Relaxed structures: Ni13In9 with Ag on 5 of 13 Ni sites and Sb on 3 of 9 In sites

The cell and atoms relaxed within their starting symmetry. The learned potential PET-MAD chose the sites of any additives.

The crystal (Ag5In6Ni8Sb3), relaxed in r2SCAN:
22
Lattice="7.0647 -0.1039 -0.0046 -1.6319 6.9303 0.0067 -2.728 -3.4015 7.5422" pbc="T T T"
Ag 4.801 1.67 0.009
Ag 5.452 6.679 0.015
In 2.751 3.526 0.252
Ni 0.478 2.433 1.19
Ni 3.005 6.057 1.249
In -1.472 4.351 1.4
In 2.39 0.431 1.478
Ni 3.831 2.497 2.481
Sb -1.204 1.033 2.606
In 1.398 4.463 2.72
Ag 4.012 5.021 3.636
Ag 1.441 1.827 3.731
Ni 3.653 -0.016 3.753
Ni -0.887 3.404 3.851
In 1.243 -0.938 4.519
In 3.935 2.323 5.045
Ni -0.874 0.698 5.113
Sb 4.252 -0.593 6.223
Sb 0.171 2.726 6.186
Ag -0.516 -2.252 6.272
Ni 2.078 0.849 6.254
Ni -2.025 1.716 7.461
